Relaxed point defects in LaSi (Cmcm)

Each is one defect in a periodic cell, named by the atoms that it adds and removes. Nearby atoms may have rearranged, and its site needn't be the most stable one. Unless it was free, the lattice is the bulk crystal's, which may come from another functional.

One La vacancy (La23Si24), relaxed in PBEsol:
47
Lattice="6.7945 6.6023 -6.5912 6.7945 -6.6023 -6.5912 13.589 0 -26.3647" pbc="T T T"
Si 24.881 -1.184 -36.676
La 22.644 -0.717 -34.6
La 22.63 2.968 -34.596
Si 20.383 -1.184 -32.545
Si 20.383 -1.184 -30.071
Si 18.109 -5.399 -29.25
Si 20.383 1.137 -29.169
La 18.123 -0.717 -28.016
La 18.137 2.968 -28.02
Si 15.864 1.203 -26.775
Si 15.886 -1.184 -25.94
La 15.804 -5.803 -24.717
La 13.589 0.555 -24.717
La 18.112 0.71 -24.717
La 15.843 3.641 -24.717
Si 15.886 -1.184 -23.494
Si 15.864 1.203 -22.659
La 15.835 -3.634 -21.428
La 13.589 -0.713 -21.429
La 13.589 2.966 -21.433
Si 13.589 -5.415 -20.157
Si 11.313 1.2 -20.191
Si 15.865 1.2 -20.191
Si 11.306 -1.193 -19.355
Si 15.872 -1.193 -19.355
Si 13.589 5.388 -19.356
La 13.589 -2.959 -18.126
La 13.589 0.706 -18.126
La 11.365 3.623 -18.126
Si 11.306 -1.193 -16.896
Si 11.313 1.2 -16.06
La 11.343 -3.634 -14.823
La 9.055 -0.717 -14.833
La 13.589 -0.713 -14.823
La 11.328 5.885 -14.827
Si 11.314 1.203 -13.592
Si 11.292 -1.184 -12.757
La 9.019 -2.979 -11.535
La 9.066 0.71 -11.535
Si 6.794 -1.214 -10.305
Si 9.078 5.409 -10.305
Si 6.794 1.187 -9.503
La 6.794 -3.636 -8.227
Si 6.794 1.137 -7.082
La 4.54 -2.961 -4.943
La 4.58 0.8 -4.943
Si 2.276 1.2 -2.878

One Si vacancy (La24Si23), relaxed in PBEsol:
47
Lattice="6.7945 6.6023 -6.5912 6.7945 -6.6023 -6.5912 13.589 0 -26.3647" pbc="T T T"
Si 24.905 -1.195 -36.652
La 22.63 -0.682 -34.606
La 22.662 2.991 -34.61
La 22.588 0.648 -31.319
La 20.383 3.624 -31.302
Si 20.383 -1.24 -29.996
Si 18.118 -5.408 -29.232
Si 20.383 1.153 -29.217
La 18.121 -0.712 -27.993
La 18.113 2.961 -28.025
Si 15.838 1.211 -26.798
Si 15.849 -1.195 -25.941
La 13.589 0.706 -24.725
La 18.095 0.725 -24.721
La 15.818 3.603 -24.676
Si 15.861 -1.195 -23.469
Si 15.855 1.194 -22.64
La 15.859 -3.642 -21.434
La 13.589 -0.719 -21.407
La 13.589 2.95 -21.364
Si 13.589 -5.388 -20.161
Si 11.304 1.178 -20.171
Si 15.874 1.178 -20.171
Si 11.275 -1.223 -19.367
Si 15.903 -1.223 -19.367
Si 13.589 5.414 -19.34
La 13.589 -2.959 -18.149
La 13.589 0.679 -18.119
La 11.315 3.628 -18.116
Si 11.3 -1.22 -16.898
Si 11.304 1.181 -16.09
La 11.311 -3.612 -14.837
La 9.057 -0.712 -14.811
La 13.589 -0.725 -14.843
La 11.343 5.921 -14.832
Si 11.34 1.211 -13.615
Si 11.329 -1.195 -12.759
La 9.068 -2.975 -11.524
La 9.083 0.725 -11.539
Si 6.794 -1.176 -10.306
Si 9.083 5.382 -10.307
Si 6.794 1.248 -9.51
La 6.794 -3.685 -8.361
Si 6.794 1.303 -7.086
La 4.589 0.648 -4.955
La 4.565 -2.999 -4.902
Si 2.285 1.181 -2.908
